Relaxed structures: amorphous SiO2/HfO2 with an oxide layer of 50% Ac and 50% Al

Each slab has the added oxide between SiO2 below and HfO2 above. Learned potentials melted, quenched and relaxed it. DFT then relaxed only its middle, for up to 12 steps.

A slab (Ac4Al4Hf24O108Si24), relaxed in r2SCAN:
164
Lattice="10.5 0 0 0 10.5 0 0 0 29" pbc="T T F"
O 8.34 2.939 5.054
O 9.342 5.638 5.293
O 2.795 9.296 5.484
O 4.373 0.968 5.642
O 0.24 7.899 5.617
O 0.444 3.66 5.652
Si 9.357 4.074 5.74
O 2.63 5.498 5.758
O 7.881 7.636 6.014
O 5.598 9.187 6.064
O 5.832 3.13 6.182
Si 9.432 7.019 6.161
Si 4.148 9.952 6.189
O 2.979 3.093 6.259
Si 1.805 4.212 6.384
O 5.072 6.774 6.352
Si 1.552 8.604 6.357
Si 4.413 2.364 6.49
Si 7.42 2.819 6.462
Si 6.339 7.835 6.628
Si 3.541 6.37 6.807
O 8.438 3.956 7.138
O 2.469 7.542 7.221
O 0.802 9.751 7.22
O 7.462 1.465 7.395
O 9.897 6.681 7.701
O 1.189 4.68 7.841
O 3.784 10.035 7.782
O 4.423 2.023 8.079
O 3.766 5.393 8.081
O 6.7 7.83 8.206
O 9.77 1.144 8.446
Si 0.62 0.262 8.46
O 1.883 1.278 8.46
Si 3.447 0.871 8.643
Si 0.252 5.694 8.702
Si 8.202 1.289 8.85
O 5.965 4.391 9.193
O 7.763 10.182 9.398
O 9.54 5 9.528
Si 4.513 5.13 9.487
Si 7.249 8.56 9.569
O 1.007 6.582 9.839
O 0.623 9.883 9.787
O 7.854 2.45 9.89
O 3.786 0.749 10.214
O 4.769 6.559 10.171
O 8.276 7.396 10.167
Si 6.822 3.65 10.357
O 3.721 4.142 10.514
Si 8.75 5.886 10.644
O 6.101 8.704 10.713
O 3.475 8.782 10.859
O 7.601 4.853 11.139
Si 4.752 7.826 11.166
O 5.816 2.775 11.284
Si 0.764 6.91 11.436
Si 0.484 9.975 11.395
Si 3.437 10.292 11.484
O 0.344 8.428 11.814
Si 4.442 3.557 11.881
O 9.839 6.102 11.86
O 1.903 0.092 11.986
O 9.837 0.411 11.969
O 2.063 6.527 12.252
Ac 7.327 0.562 12.519
O 5.121 4.715 12.722
O 4.716 7.451 12.715
O 4.521 10.386 12.659
O 3.551 2.647 12.846
Al 5.054 6.064 13.726
O 9.225 3.285 13.858
Al 2.283 7.138 13.883
O 6.593 9.182 13.891
Ac 0.477 1.767 14.039
O 6.083 2.039 14.07
O 6.661 6.447 14.324
Al 4.371 2.368 14.43
O 8.579 0.786 14.529
Ac 9.235 5.377 14.594
O 3.433 5.962 14.638
O 0.719 6.837 14.601
O 2.859 8.665 14.554
Hf 4.515 9.737 14.635
O 1.42 3.999 14.877
Si 6.994 7.961 14.903
O 3.641 0.922 15.076
O 8.497 7.846 15.435
Si 2.726 4.683 15.499
Hf 7.407 1.88 15.641
O 4.082 3.756 15.569
O 5.685 8.204 15.934
O 0.658 0.287 16.034
O 6.094 0.475 16.185
O 6.746 3.772 16.209
Ac 0.346 8.295 16.365
O 2.242 5.219 17.014
O 8.839 2.185 17.287
O 9.886 5.588 17.422
Hf 5.428 3.998 17.627
O 3.915 9.461 17.563
O 9.349 9.685 17.629
Hf 10.443 0.956 17.699
O 3.908 2.414 17.688
O 4.72 5.997 17.738
O 0.987 2.753 17.789
Al 0.731 4.498 17.843
Hf 5.062 0.699 17.876
Hf 5.442 7.932 17.916
O 7.303 7.411 18.378
O 6.321 2.163 18.471
O 1.851 7.687 18.585
O 6.318 9.732 18.698
O 7.081 4.559 18.802
O 1.516 0.5 18.969
Hf 8.583 5.922 19.01
Hf 3.045 5.977 19.031
Hf 8.11 2.681 19.136
Hf 8.225 9.284 19.141
Hf 2.608 2.565 19.165
Hf 2.721 9.403 19.209
O 1.653 4.531 19.365
O 9.115 0.805 19.593
O 9.478 4.144 19.627
O 4.14 4.164 19.569
O 4.212 7.756 19.636
O 3.99 0.693 19.677
O 9.442 7.7 19.667
O 2.944 2.472 21.272
O 8.196 2.471 21.262
O 2.946 5.971 21.273
O 8.197 5.971 21.262
O 2.944 9.473 21.273
O 8.195 9.473 21.262
O 0.223 2.469 21.462
O 5.47 2.467 21.467
O 0.224 5.969 21.46
O 5.471 5.966 21.465
O 0.222 9.467 21.463
O 5.47 9.467 21.467
Hf 9.61 0.718 21.747
Hf 9.609 4.218 21.747
Hf 9.61 7.717 21.747
Hf 4.357 0.718 21.759
Hf 4.357 4.217 21.759
Hf 4.359 7.717 21.757
Hf 6.947 2.466 22.849
Hf 6.946 5.966 22.848
Hf 6.947 9.466 22.849
Hf 1.692 2.467 22.855
Hf 1.692 5.967 22.854
Hf 1.693 9.466 22.855
O 2.987 0.721 23.231
O 8.24 0.72 23.219
O 2.987 4.217 23.23
O 8.239 4.219 23.217
O 2.987 7.72 23.229
O 8.239 7.719 23.216
O 0.546 0.717 23.275
O 5.8 0.716 23.28
O 0.545 4.218 23.276
O 5.799 4.217 23.28
O 0.545 7.716 23.277
O 5.799 7.716 23.28

A slab (Ac4Al4Hf24O108Si24), relaxed in r2SCAN:
164
Lattice="10.5 0 0 0 10.5 0 0 0 29" pbc="T T F"
O 6.88 1.986 5.222
O 9.453 3.037 5.212
O 0.9 5.006 5.316
O 8.8 5.603 5.436
O 7.811 8.13 5.457
O 8.746 0.333 5.595
O 3.539 5.602 5.613
O 6.226 5.941 5.715
Si 8.409 1.913 5.798
Si 9.922 4.499 5.832
O 1.839 7.519 5.826
O 4.389 0.881 5.875
O 4.967 3.49 5.921
Si 5.539 1.998 6.145
Si 2.026 5.938 6.079
Si 7.684 6.596 6.059
O 10.185 8.838 6.144
O 2.057 10.131 6.127
Si 4.941 5.082 6.232
Si 8.664 9.329 6.205
Si 1.22 8.806 6.569
Si 3.386 0.126 6.916
O 8.416 2.32 7.369
O 10.035 4.465 7.461
O 3.985 9.291 7.602
O 5.978 1.661 7.691
O 1.813 5.718 7.68
O 7.998 6.759 7.673
O 8.048 9.364 7.726
O 4.933 5.23 7.835
O 3.024 1.074 8.159
O 1.264 8.725 8.19
O 1.68 3.224 8.258
Si 0.859 4.606 8.375
O 5.887 7.891 8.384
Si 7.259 2.281 8.484
Si 7.469 8.053 8.525
Si 4.512 8.521 8.903
Si 2.839 2.392 9.047
O 6.745 3.715 9.086
O 10.251 0.173 9.162
Si 5.28 4.427 9.182
O 4.152 3.286 9.285
O 3.569 7.344 9.539
Si 0.692 9.392 9.53
O 7.779 1.325 9.652
O 0.398 4.818 9.892
O 7.833 8.191 10.087
O 4.901 9.553 10.09
Si 9.254 0.963 10.195
O 5.16 5.457 10.454
O 10.357 8.35 10.452
O 1.897 9.825 10.518
O 2.567 1.868 10.557
O 10.012 2.327 10.558
Si 4.004 6.535 10.893
Si 10.232 3.86 11.05
Si 8.922 8.738 11.179
O 8.959 10.382 11.377
Si 2.397 0.559 11.469
O 2.822 5.713 11.64
O 8.958 4.508 11.69
Si 4.923 9.342 11.709
O 4.432 7.732 11.938
O 0.975 3.717 12.14
O 3.67 10.312 12.207
O 6.225 9.652 12.506
O 8.835 8.102 12.613
O 1.407 0.842 12.681
Si 1.945 4.905 12.776
O 0.916 6.016 13.399
Ac 1.735 8.509 13.413
Ac 8.675 5.919 13.525
O 2.727 4.004 13.851
Hf 1.116 2.333 14.127
Ac 7.507 0.141 14.328
O 9.786 1.669 14.437
O 7.184 2.611 14.417
O 0.143 9.264 14.754
O 0.113 4.033 14.99
O 2.463 6.695 15.246
O 2.413 1.542 15.327
O 5.048 0.865 15.369
Al 0.896 5.671 15.414
O 3.234 9.088 15.384
Ac 4.966 3.175 15.496
Hf 8.729 2.949 15.622
O 7.818 4.893 15.555
O 9.879 6.662 15.572
Al 3.502 0.265 15.954
O 7.967 8.768 16.169
Si 2.985 7.781 16.377
O 8.089 1.282 16.54
Hf 10.065 8.71 16.506
O 1.048 5.417 17.152
Hf 8.646 5.761 17.184
O 4.33 7.423 17.245
O 1.609 8.02 17.249
O 2.908 0.12 17.636
O 3.62 3.638 17.619
O 0.052 10.306 17.627
O 6.035 2.784 17.733
O 8.999 3.852 17.708
Hf 6.7 8.467 17.769
O 5.538 10.15 17.78
O 6.955 6.493 17.863
O 1.133 2.839 18.046
Al 2.08 4.352 18.021
O 9.706 7.26 18.074
Hf 7.041 1.114 18.229
Al 1.86 1.278 18.496
O 7.951 9.635 18.749
Hf 1.038 6.934 18.966
O 2.738 5.676 19.072
Hf 4.71 3.073 19.268
Hf 10.014 3.125 19.313
Hf 4.445 6.725 19.347
O 8.628 1.596 19.361
Hf 4.152 10.064 19.356
Hf 9.729 10.207 19.427
O 3.264 1.544 19.566
O 3.128 8.339 19.551
O 0.367 4.946 19.746
O 5.7 8.384 19.703
O 0.591 1.286 19.83
O 5.398 4.927 19.811
O 5.77 1.352 19.868
O 0.431 8.605 19.899
O 4.49 3.19 21.493
O 9.739 3.185 21.485
O 4.49 6.69 21.492
O 9.738 6.689 21.485
O 4.491 10.193 21.492
O 9.74 10.19 21.489
O 1.77 3.191 21.68
O 7.019 3.192 21.686
O 1.769 6.69 21.685
O 7.019 6.693 21.692
O 1.771 10.189 21.683
O 7.02 10.194 21.687
Hf 0.655 1.439 21.966
Hf 5.905 1.443 21.976
Hf 0.657 4.938 21.967
Hf 5.907 4.942 21.977
Hf 0.657 8.44 21.968
Hf 5.908 8.444 21.975
Hf 3.241 3.19 23.076
Hf 8.495 3.19 23.073
Hf 3.244 6.689 23.077
Hf 8.497 6.69 23.076
Hf 3.243 10.19 23.076
Hf 8.494 10.192 23.075
O 9.793 1.441 23.445
O 9.793 4.938 23.442
O 4.541 8.439 23.448
O 9.793 8.435 23.444
O 2.098 1.442 23.492
O 4.541 1.44 23.452
O 7.349 1.443 23.5
O 2.098 4.939 23.497
O 4.541 4.941 23.451
O 7.351 4.941 23.503
O 2.099 8.441 23.498
O 7.351 8.446 23.502

A slab (Ac4Al4Hf24O108Si24), relaxed in r2SCAN:
164
Lattice="10.5 0 0 0 10.5 0 0 0 30" pbc="T T F"
O 8.882 0.385 5.407
O 0.942 1.291 5.5
O 3.593 0.827 5.634
O 0.524 9.231 5.629
O 6.196 0.616 5.719
O 0.556 6.672 5.861
Si 10.387 0.167 5.987
O 2.601 3.229 6.142
Si 2.325 1.642 6.243
O 7.774 2.646 6.2
Si 7.65 1.052 6.253
O 9.667 4.363 6.358
O 2.803 8.039 6.366
O 5.389 7.23 6.549
Si 1.197 8.036 6.482
Si 4.857 0.524 6.617
O 7.023 5.058 6.623
Si 0.125 5.529 6.928
Si 8.195 3.984 6.979
O 4.294 5.002 6.954
Si 5.708 5.776 7.21
Si 4.173 8.086 7.226
O 4.696 9.592 7.319
Si 2.924 4.26 7.357
O 10.269 0.291 7.597
O 1.544 5.079 7.588
O 7.701 0.554 7.804
O 2.305 1.253 7.846
O 4.858 1.587 7.875
O 9.619 6.216 8.021
O 0.794 8.129 8.079
O 8.791 8.791 8.501
Si 8.999 10.402 8.507
O 8.339 3.732 8.575
O 3.883 7.493 8.72
Si 3.509 1.893 8.753
O 3.242 3.494 8.762
O 5.988 5.991 8.798
Si 9.894 7.629 8.758
Si 4.983 6.884 9.752
O 8.962 0.422 10.022
Si 8.884 3.722 10.092
O 3.787 1.366 10.248
O 10.394 3.137 10.24
O 10.085 7.391 10.357
O 5.817 8.008 10.491
O 8.788 5.164 10.82
O 4.044 6.083 10.848
O 6.331 0.671 10.861
O 7.911 2.699 10.9
Si 7.912 1.102 11.046
Si 4.923 1.403 11.407
Si 9.492 6.441 11.525
O 1.111 1.173 11.732
Si 0.535 2.648 11.683
O 5.282 2.936 11.839
O 2.55 8.11 11.996
O 1.658 3.764 12.112
Si 3.48 6.854 12.162
Ac 6.502 8.947 12.419
O 8.334 0.439 12.476
O 8.456 7.229 12.486
O 0.123 5.905 12.628
O 4.458 0.491 12.651
O 9.881 2.85 12.824
Ac 2.128 10.145 13.145
Si 1.325 4.909 13.19
O 4.75 7.117 13.156
Si 5.886 3.413 13.279
O 2.77 5.74 13.255
O 6.45 4.939 13.503
O 6.917 2.316 13.813
Hf 8.872 1.673 14.058
O 4.64 3.519 14.343
Hf 4.665 5.597 14.53
O 5.463 9.285 14.594
O 0.94 4.451 14.68
Ac 8.424 6.129 14.652
O 10.409 0.665 15.221
O 2.756 0.608 15.334
O 9.038 3.188 15.496
O 7.808 8.469 15.473
O 7.848 0.728 15.608
Ac 5.138 1.077 15.57
O 5.944 6.811 15.614
O 0.036 8.524 15.618
Si 6.176 8.447 15.774
O 3.589 5.284 16.161
Al 1.364 0.812 16.334
Hf 9.156 9.79 16.373
Hf 0.152 4.058 16.505
O 10.024 5.954 16.519
Al 8.227 2.275 16.878
Al 0.179 7.504 17.021
O 5.809 9.39 17.037
O 6.532 2.59 17.121
O 1.205 2.378 17.192
Si 3.274 4.787 17.628
O 1.248 10.247 17.715
O 8.873 0.861 17.828
O 9.048 3.654 17.89
O 1.644 4.754 17.915
O 9.31 8.31 17.955
O 3.801 3.298 18.087
O 1.508 7.544 18.154
O 5.068 0.805 18.659
O 3.784 5.851 18.747
O 6.081 7.569 18.741
Hf 5.632 2.658 18.881
O 6.396 4.657 19.044
Hf 5.52 9.378 19.104
Hf 1.763 2.591 19.23
Al 5.458 6.119 19.303
Hf 1.702 9.457 19.459
Hf 8.44 4.503 19.621
O 10.126 5.805 19.568
Hf 1.657 6.185 19.686
Hf 9.026 0.919 19.823
O 3.544 8.47 19.791
O 10.438 2.352 19.884
Hf 9.35 7.824 19.938
O 2.58 0.918 19.978
O 7.475 2.542 20.031
O 10.199 9.86 19.992
O 7.343 9.821 20.055
O 2.342 4.27 20.293
O 7.774 6.361 20.305
O 0.82 7.814 20.569
O 4.993 2.755 21.01
O 5.06 6.194 21.084
O 5.058 9.756 21.244
O 8.438 4.329 21.725
Hf 3.865 0.954 21.821
O 8.425 0.969 21.819
Hf 3.818 4.419 21.814
O 2.645 6.282 21.816
O 8.482 8.144 21.799
Hf 3.985 8.029 21.853
O 2.616 9.702 21.919
O 2.708 2.66 22.018
Hf 6.932 2.727 22.154
Hf 6.932 6.23 22.153
Hf 6.932 9.728 22.157
O 6.042 0.977 22.779
O 0.017 2.718 22.81
O 6.044 4.478 22.771
O 0.017 6.223 22.813
O 6.041 7.978 22.78
O 0.016 9.722 22.821
Hf 9.454 0.976 23.526
Hf 9.456 4.476 23.513
Hf 9.454 7.976 23.522
O 3.095 0.974 23.699
Hf 1.768 2.723 23.746
O 3.096 4.478 23.698
Hf 1.769 6.224 23.748
O 3.098 7.976 23.71
Hf 1.769 9.721 23.752
O 8.24 2.725 23.873
O 8.238 6.22 23.869
O 8.238 9.722 23.879
O 0.729 0.976 24.595
O 0.729 4.471 24.586
O 0.728 7.97 24.593

A slab (Ac4Al4Hf24O108Si24), relaxed in r2SCAN:
164
Lattice="10.5 0 0 0 10.5 0 0 0 29" pbc="T T F"
O 8.595 2.858 5.087
O 0.786 3.398 5.263
O 10.207 0.818 5.351
O 5.875 2.416 5.408
O 2.65 5.409 5.425
O 3.262 2.797 5.562
O 3.583 8.041 5.635
O 1.741 9.798 5.627
Si 10.053 2.413 5.689
O 4.184 0.282 5.847
Si 7.246 3.088 5.988
Si 2.167 3.931 5.966
O 9.866 8.601 6.045
Si 4.482 1.883 6.092
O 5.073 6.066 6.199
Si 3.532 6.531 6.239
O 7.477 7.368 6.237
Si 3.209 9.513 6.223
Si 0.245 10.005 6.161
O 7.181 4.684 6.271
Si 6.567 6.095 6.774
Si 8.673 8.107 7.069
O 10.048 2.59 7.299
O 7.49 2.323 7.397
O 2.063 4.099 7.601
O 4.572 2.184 7.681
O 2.935 6.519 7.76
O 3.147 9.309 7.825
O 0.291 10.341 7.751
O 8.343 9.506 7.864
Si 8.811 2.454 8.319
O 8.938 7.068 8.338
O 6.499 6.269 8.395
Si 2.335 5.307 8.671
Si 9.527 10.202 8.761
O 9.042 1.16 9.241
Si 4.935 1.716 9.215
O 8.826 3.787 9.204
O 4.862 0.085 9.252
Si 3.649 9.54 9.313
O 0.961 5.748 9.411
Si 7.67 6.801 9.361
O 3.385 5.012 9.881
O 6.256 2.188 9.985
O 7.228 8.198 10.02
O 4.177 8.188 10.076
O 9.887 9.395 10.095
O 3.709 2.217 10.196
O 2.415 10.077 10.226
O 7.865 5.743 10.553
Si 8.54 4.268 10.717
Si 0.498 5.836 10.948
O 7.065 0.15 11.02
Si 7.131 9.111 11.337
O 9.992 4.662 11.394
O 10.496 7.287 11.39
Si 3.302 5.2 11.478
Si 6.896 1.732 11.609
O 7.798 3.159 11.554
Si 10.094 8.835 11.595
Si 4.389 8.018 11.678
Si 3.792 2.243 11.809
Si 2.286 10.14 11.843
O 1.79 5.612 11.927
O 4.232 6.419 12.05
O 5.854 8.514 12.171
O 8.534 8.789 12.213
O 0.753 9.779 12.248
O 3.552 3.81 12.265
O 2.727 1.125 12.356
O 5.294 1.912 12.374
O 3.277 8.957 12.421
O 7.494 1.358 13.122
O 8.253 6.257 13.927
Al 8.422 7.965 14.013
O 6.416 3.861 14.247
O 10.118 8.176 14.175
Al 5.794 2.234 14.26
Ac 0.345 5.811 14.42
Al 7.843 0.464 14.631
O 7.474 9.198 14.72
O 4.105 2.592 14.894
Al 7.632 4.934 14.969
Ac 4.352 5.017 15.117
O 6.226 0.866 15.213
O 9.237 4.181 15.301
O 9.383 0.878 15.352
O 1.803 7.381 15.521
O 3.033 10.47 15.706
Ac 0.735 9.571 15.901
O 6.501 5.881 15.99
O 1.965 4.839 16.09
Ac 5.222 9.371 16.155
Hf 3.23 1.758 16.545
Hf 9.619 2.601 16.662
O 1.192 1.578 16.918
O 7.698 2.558 16.873
O 4.015 6.79 16.927
Hf 2.092 6.407 17.324
O 4.982 4.086 17.394
O 4.82 1.007 17.472
O 6.251 8.015 17.838
Hf 5.698 5.981 17.946
O 0.619 7.859 17.869
O 10.027 4.118 18.009
Hf 6.494 2.968 18.349
O 9.736 1.206 18.373
O 7.266 4.823 18.491
O 2.949 2.404 18.623
Hf 1.227 1.139 19.049
O 2.808 5.391 18.98
O 2.814 10.417 18.973
O 6.68 1.031 19.054
O 8.431 6.866 19.348
Hf 4.54 0.797 19.499
Hf 9.059 4.822 19.529
Hf 10.074 8.047 19.591
O 8.392 9.402 19.621
Hf 6.807 8.147 19.703
Hf 8.466 0.94 19.853
O 8.151 2.965 19.887
Hf 2.961 3.847 20.027
O 5.711 6.437 20.002
O 4.998 2.823 20.06
O 0.37 9.942 20.115
O 1.074 2.813 20.215
O 0.202 6.198 20.171
O 5.494 9.652 20.189
O 4.218 1.026 21.764
O 9.469 1.032 21.758
O 4.214 4.529 21.762
O 9.463 4.531 21.759
O 4.217 8.029 21.765
O 9.466 8.023 21.761
O 1.494 1.024 21.96
O 6.746 1.026 21.951
O 1.492 4.526 21.964
O 6.742 4.526 21.952
O 1.494 8.02 21.963
O 6.743 8.026 21.953
Hf 0.379 2.775 22.245
Hf 5.628 2.775 22.242
Hf 5.627 6.276 22.241
Hf 0.381 9.773 22.245
Hf 5.627 9.776 22.246
Hf 0.377 6.273 22.251
Hf 2.965 1.023 23.349
Hf 8.215 1.026 23.341
Hf 8.212 4.525 23.343
Hf 8.213 8.024 23.343
Hf 2.966 4.523 23.35
Hf 2.965 8.022 23.352
O 4.258 2.775 23.715
O 9.506 2.778 23.714
O 4.261 6.276 23.718
O 9.507 6.275 23.723
O 4.259 9.778 23.721
O 9.507 9.778 23.712
O 1.816 2.774 23.776
O 7.065 2.775 23.769
O 1.818 6.273 23.782
O 7.066 6.276 23.767
O 1.816 9.772 23.774
O 7.066 9.776 23.769

A slab (Ac4Al4Hf24O108Si24), relaxed in r2SCAN:
164
Lattice="10.5 0 0 0 10.5 0 0 0 29" pbc="T T F"
O 8.186 3.61 5.147
O 2.804 2.815 5.166
O 5.684 2.677 5.313
O 4.209 0.537 5.376
O 9.304 6.249 5.403
O 7.726 0.898 5.531
O 0.268 4.088 5.487
O 0.856 7.983 5.588
Si 4.201 2.12 5.739
Si 7.235 2.443 5.821
Si 9.264 4.665 5.82
O 8.827 8.846 5.83
O 6.186 9.282 5.809
O 3.549 8.567 5.896
Si 1.425 3.113 6.057
Si 9.853 7.605 6.139
Si 4.667 9.713 6.197
Si 7.643 9.903 6.222
O 0.707 1.694 6.451
Si 2.077 8.446 6.572
O 1.689 9.894 7.176
O 4.124 2.274 7.344
O 7.365 2.613 7.444
O 1.978 3.761 7.442
O 8.797 4.752 7.375
Si 0.971 0.713 7.734
O 2.145 7.383 7.804
O 10.065 7.369 7.766
O 4.688 10.034 7.786
O 7.71 10.076 7.833
Si 2.926 2.761 8.311
Si 7.881 3.848 8.361
O 10.11 0.345 8.497
O 1.993 1.491 8.741
Si 0.854 7.152 8.769
O 6.595 4.601 8.99
Si 8.696 10.364 9.065
Si 4.585 10.006 9.429
O 3.545 3.624 9.483
O 8.856 3.462 9.57
O 0.932 5.796 9.651
O 6.72 7.073 9.757
O 0.849 8.39 9.832
O 8.596 8.985 9.926
O 3.365 9.104 10.012
O 8.285 1.04 10.07
O 5.963 9.463 10.086
O 4.44 0.958 10.193
Si 6.455 5.564 10.275
Si 7.155 8.454 10.434
Si 9.14 2.298 10.648
O 4.906 5.455 10.822
Si 3.882 4.212 10.914
Si 2.072 8.62 10.874
O 0.164 2.243 11.056
Si 1.37 5.79 11.226
O 7.55 5.262 11.417
O 2.306 7.097 11.488
O 2.432 4.575 11.605
Si 4.725 1.462 11.718
O 4.592 3.079 11.807
O 7.385 8.194 12.046
O 8.398 2.574 12.111
O 1.679 9.488 12.142
O 6.201 1.037 12.181
O 0.103 5.523 12.189
O 8.527 0.051 12.847
O 3.657 0.966 12.835
Si 7.581 1.422 12.939
Hf 8.572 6.013 12.939
Ac 0.435 3.076 13.266
Si 8.097 9.049 13.296
O 9.167 7.883 13.75
Al 1.96 9.086 13.794
O 7.067 5.859 14.207
O 3.755 9.184 14.158
Si 3.624 0.325 14.341
O 9.3 4.699 14.262
O 7.336 1.908 14.431
O 6.992 9.254 14.435
O 1.191 7.673 14.462
O 1.956 0.242 14.662
O 1.977 4.363 14.927
Al 1.776 6.126 15.114
Ac 5.499 7.521 15.253
O 4.532 1.132 15.354
O 9.687 9.939 15.53
O 10.478 2.341 15.629
O 3.287 6.621 15.818
Hf 8.167 5.184 15.937
Hf 10.065 8.004 15.919
Ac 4.223 3.424 16.045
Ac 7.539 0.406 16.209
O 8.261 7.064 16.234
O 0.469 5.989 16.3
Hf 0.785 0.696 16.487
O 6.318 4.917 16.667
O 5.707 9.35 16.841
Hf 0.879 3.877 16.854
O 1.171 9.114 16.866
O 2.122 2.182 16.957
O 9.352 4.044 17.399
O 2.773 4.807 17.644
Al 3.145 6.538 17.576
O 4.829 6.985 17.844
O 9.798 0.596 17.958
O 9.684 7.857 18.09
O 4.873 3.665 18.392
Hf 5.902 5.432 18.697
Hf 5.619 8.89 18.695
O 2.207 7.329 18.767
Hf 0.956 8.749 18.779
O 7.148 10.28 18.913
O 0.987 3.761 18.993
O 7.834 5.251 19.165
O 1.775 10.471 19.232
O 6.654 7.275 19.335
Hf 9.527 4.02 19.431
Hf 3.201 3.894 19.576
Hf 8.867 0.392 19.687
Hf 8.683 7.197 19.696
O 4.346 9.599 20.025
Al 3.151 0.421 20.107
O 3.765 2.059 20.141
O 9.377 2.193 20.228
O 4.426 5.428 20.168
O 9.67 9.114 20.226
O 9.986 5.793 20.271
O 3.094 0.425 21.882
O 8.345 0.418 21.883
O 3.091 3.913 21.879
O 8.341 3.921 21.882
O 3.096 7.419 21.878
O 8.344 7.418 21.883
O 0.371 0.418 22.08
O 5.624 0.419 22.073
O 0.369 3.919 22.078
O 5.619 3.917 22.076
O 0.372 7.417 22.072
O 5.622 7.419 22.079
Hf 4.505 2.167 22.366
Hf 9.757 2.168 22.366
Hf 4.508 5.668 22.362
Hf 9.755 5.668 22.366
Hf 4.509 9.169 22.364
Hf 9.758 9.167 22.366
Hf 1.843 0.418 23.467
Hf 7.092 0.418 23.466
Hf 1.843 3.917 23.465
Hf 7.09 3.917 23.466
Hf 1.843 7.416 23.461
Hf 7.094 7.417 23.469
O 3.136 2.169 23.841
O 8.384 2.17 23.837
O 3.138 5.667 23.832
O 8.387 5.67 23.841
O 3.137 9.17 23.833
O 8.388 9.168 23.839
O 0.695 2.168 23.893
O 5.943 2.167 23.892
O 0.696 5.67 23.891
O 5.945 5.668 23.89
O 0.696 9.165 23.892
O 5.946 9.171 23.894

A slab (Ac4Al4Hf24O108Si24), relaxed in r2SCAN:
164
Lattice="10.5 0 0 0 10.5 0 0 0 29" pbc="T T F"
O 7.322 1.73 5.157
O 6.641 9.567 5.237
O 9.236 10.458 5.266
O 7.495 7.1 5.423
O 0.609 8.67 5.382
O 7.77 4.581 5.475
O 1.306 0.767 5.626
Si 7.697 0.242 5.71
O 10.034 6.24 5.689
O 4.83 7.526 5.825
O 2.22 6.694 5.883
Si 0.179 10.134 5.921
Si 6.352 8.117 5.969
O 3.028 2.708 6.096
Si 7.357 3.101 6.064
Si 8.454 5.959 6.065
O 4.219 4.967 6.185
Si 0.727 7.261 6.183
Si 3.73 6.478 6.449
O 5.844 3.1 6.681
Si 1.938 1.7 6.798
Si 4.263 3.494 6.852
O 8.655 2.882 6.992
O 7.672 0.173 7.344
O 0.671 2.4 7.599
O 6.643 8.289 7.552
O 0.143 10.117 7.551
O 8.443 6.073 7.699
O 0.541 7.594 7.784
O 2.887 0.908 7.884
O 3.634 6.554 8.047
Si 9.725 2.888 8.18
O 3.903 3.24 8.444
Si 7.491 9.409 8.353
Si 0.024 8.908 8.632
O 10.012 4.357 8.815
O 8.908 8.81 8.842
Si 3.454 1.781 9.145
Si 9.204 5.716 9.123
O 5.648 5.819 9.28
O 9.063 2.076 9.434
Si 4.359 6.823 9.437
O 6.702 9.819 9.666
O 4.561 0.776 9.825
O 4.572 8.402 9.809
O 10.241 6.605 9.977
O 0.734 8.93 10.08
O 8.027 5.584 10.215
O 6.746 3.356 10.324
Si 5.239 9.806 10.344
O 2.454 2.176 10.364
Si 6.553 5.014 10.356
O 3.337 6.228 10.507
Si 8.162 2.434 10.751
Si 0.16 7.718 11.084
O 7.616 1.126 11.496
O 1.702 4.446 11.533
O 5.808 5.404 11.718
Si 2.019 2.865 11.797
Si 2.43 5.864 11.757
O 8.864 3.312 11.892
O 5.365 10.009 11.92
O 1.343 7.046 12.018
O 9.524 8.256 12.034
Ac 5.442 1.934 12.336
O 0.791 2.216 12.592
O 3.247 2.734 12.847
O 3.437 5.752 13.033
Si 5.076 5.744 13.114
Al 9.675 2.524 13.213
Ac 8.07 9.559 13.243
O 5.509 7.258 13.534
O 5.577 4.48 13.962
O 9.184 1.076 14.072
O 3.457 9.024 14.389
O 9.852 3.626 14.556
O 6.211 1.806 14.654
Si 4.74 8.079 14.759
O 9.655 9.094 15.125
Ac 2.008 2.815 15.185
O 5.894 9.161 15.233
O 1.382 0.37 15.26
O 9.099 6.075 15.45
Ac 0.995 7.622 15.471
Al 2.918 10.188 15.642
Hf 5.925 3.573 15.691
Si 9.993 4.733 15.698
O 4.251 6.866 15.73
O 1.068 5.096 15.756
Hf 9.886 0.446 15.963
Hf 6.116 0.448 16.194
O 3.874 1.099 16.183
O 4.074 3.89 16.246
O 7.954 0.351 16.643
O 6.616 5.108 16.721
O 0.09 2.208 16.868
O 2.773 8.973 16.885
Al 8.202 5.833 16.995
O 9.373 4.446 17.248
O 6 2.357 17.381
Hf 4.278 5.65 17.411
O 0.178 7.414 17.736
O 10.328 10.033 17.837
O 8.145 7.298 17.897
O 5.415 10.329 17.995
O 2.218 3.139 18.122
Hf 3.955 2.143 18.155
O 5.227 7.231 18.227
O 2.679 6.284 18.273
Al 9.392 8.571 18.375
Hf 3.892 8.949 18.521
Hf 0.319 3.269 18.584
O 2.908 0.482 18.794
O 4.717 4.157 18.846
Hf 6.56 3.456 19.385
Hf 1.149 6.878 19.377
Hf 6.792 7.331 19.448
O 7.915 9.136 19.37
Hf 1.091 10.373 19.424
Hf 6.734 0.228 19.528
O 7.793 1.883 19.453
O 7.186 5.337 19.515
O 0.171 5.127 19.747
O 2.37 8.642 19.704
O 0.18 1.687 19.812
O 5.162 1.78 19.887
O 10.374 8.622 19.949
O 5.363 8.857 20.036
O 1.148 3.486 21.563
O 6.396 3.491 21.556
O 1.15 6.991 21.562
O 6.398 6.987 21.554
O 1.149 10.488 21.566
O 6.398 10.488 21.556
O 3.867 3.489 21.748
O 3.871 10.491 21.748
O 9.122 3.49 21.756
O 3.872 6.989 21.756
O 9.12 6.992 21.75
O 9.123 10.489 21.756
Hf 4.987 1.741 22.035
Hf 10.239 1.74 22.047
Hf 4.984 5.238 22.037
Hf 10.235 5.242 22.041
Hf 4.987 8.741 22.035
Hf 10.239 8.739 22.046
Hf 2.401 3.487 23.145
Hf 7.648 3.489 23.142
Hf 2.401 6.989 23.146
Hf 7.648 6.988 23.141
Hf 2.405 10.488 23.147
Hf 7.651 10.487 23.142
O 1.106 1.74 23.523
O 6.355 1.741 23.509
O 1.103 5.243 23.514
O 6.351 5.239 23.513
O 1.109 8.738 23.521
O 6.355 8.74 23.51
O 3.55 1.739 23.564
O 8.796 1.739 23.568
O 3.545 5.235 23.566
O 8.793 5.241 23.565
O 3.551 8.742 23.565
O 8.797 8.737 23.569
